Relaxed point defects in Bi3PtGe2O11 (P222)

Each is one defect in a periodic cell, named by the atoms that it adds and removes. Nearby atoms may have rearranged, and its site needn't be the most stable one. Unless it was free, the lattice is the bulk crystal's, which may come from another functional.

One O vacancy (Bi12Ge8O43Pt4, net moment 0.8 μB), relaxed in r2SCAN:
67
Lattice="0 0 9.2097 9.252 0 0 0 9.2844 0" pbc="T T T"
O 5.433 0 0
O 6.576 3.063 0.019
Pt 4.614 3.158 0.013
O 9.23 3.263 0.001
Pt 1.432 4.642 0
Pt 7.786 4.642 0
O 9.23 6.021 -0.001
O 2.652 6.2 0.013
O 8.259 0.92 0.947
O 1.028 8.353 0.916
O 4.64 4.653 1.335
Bi 8.132 7.965 1.279
Bi 1.112 1.259 1.405
O 4.504 7.405 1.529
Ge 4.713 0.006 1.646
O 4.594 1.894 1.582
O 7.792 4.614 2.009
O 1.445 4.665 2.002
Bi 6.974 2.329 2.396
Bi 2.315 6.975 2.36
O 3.16 9.259 2.621
O 6.161 9.273 2.685
O 9.22 2.663 3.184
Ge 0.002 4.66 3.214
O 0.022 6.625 3.176
O 0.028 0.016 3.34
Bi 3.367 3.371 3.382
Bi 5.875 5.895 3.369
O 5.577 3.693 3.667
O 3.683 5.597 3.656
Ge 3.217 0 4.605
Ge 6.075 0 4.605
O 4.636 1.243 4.595
Ge 0.007 1.423 4.62
O 1.975 1.43 4.633
O 7.312 1.436 4.57
O 1.26 4.642 4.605
O 7.992 4.642 4.605
O 7.312 7.849 4.64
Ge 0.007 7.862 4.59
O 1.975 7.854 4.576
O 4.636 8.041 4.614
O 5.577 5.592 5.543
O 3.683 3.688 5.553
Bi 5.875 3.389 5.84
Bi 3.367 5.914 5.828
O 0.028 9.268 5.87
O 0.022 2.659 6.034
Ge 0.002 4.625 5.995
O 9.22 6.621 6.026
O 6.161 0.011 6.524
O 3.16 0.025 6.589
Bi 6.974 6.956 6.813
Bi 2.315 2.309 6.85
O 1.445 4.62 7.208
O 7.792 4.67 7.201
O 4.594 7.39 7.627
Ge 4.713 9.279 7.563
O 4.504 1.879 7.68
Bi 1.112 8.026 7.805
Bi 8.132 1.319 7.931
O 4.64 4.631 7.875
O 1.028 0.931 8.294
O 8.259 8.365 8.263
O 2.652 3.084 9.196
Pt 4.614 6.127 9.196
O 6.576 6.221 9.19
